Relaxed structures: Fm-3m Co2FeAl(110) on F-43m BP(110)

2 cells of Co2FeAl(110) on 3 of BP(110), with [001] along [1-1-2]; the film is strained by −1.8% and −1.8% in the plane and +1.9% along its normal. The learned potential PET-MAD placed the film on the substrate, for up to three pairs of terminations. DFT then relaxed up to 6 Å on each side of the interface, with the rest of the substrate held and the rest of the film rigid, and the same atoms of each slab alone.

The strained slab of Fm-3m Co2FeAl(110) alone (12 Al, 24 Co and 12 Fe atoms), relaxed in r2SCAN+rVV10:
48
Lattice="3.201 4.527 0 -6.4021 4.527 0 0 0 24" pbc="T T F"
Al 1.632 2.31 6.89
Al -1.569 4.573 6.89
Fe 0.031 0.046 7.044
Fe -3.17 2.309 7.044
Co -0.771 2.306 6.976
Co -3.972 4.569 6.976
Co 0.834 4.577 6.976
Co -2.367 6.84 6.976
Al -1.569 1.178 9.005
Co 0.836 1.184 8.973
Al -4.77 3.441 9.005
Co -2.365 3.448 8.973
Fe 0.032 3.441 8.965
Co 2.428 3.435 8.973
Fe -3.169 5.705 8.965
Co -0.773 5.698 8.973
Fe 0.032 0.045 11.003
Fe -3.169 2.309 11.003
Co -0.766 2.311 10.998
Al 1.633 2.309 11.007
Co -3.967 4.575 10.998
Al -1.568 4.572 11.007
Co 0.831 4.57 10.998
Co -2.37 6.833 10.998
Al -1.568 1.177 13.017
Co 0.833 1.177 13.017
Al -4.769 3.44 13.017
Co -2.368 3.44 13.017
Fe 0.033 3.44 13.017
Co 2.433 3.44 13.017
Fe -3.168 5.704 13.017
Co -0.768 5.704 13.017
Fe 0.033 0.045 15.051
Fe -3.168 2.309 15.051
Co -0.768 2.308 15.051
Al 1.633 2.308 15.051
Co -3.969 4.572 15.051
Al -1.568 4.572 15.051
Co 0.833 4.572 15.051
Co -2.368 6.835 15.051
Al -1.568 1.177 17.085
Co 0.833 1.177 17.085
Al -4.769 3.44 17.085
Co -2.368 3.44 17.085
Fe 0.033 3.44 17.085
Co 2.433 3.44 17.085
Fe -3.168 5.704 17.085
Co -0.768 5.704 17.085
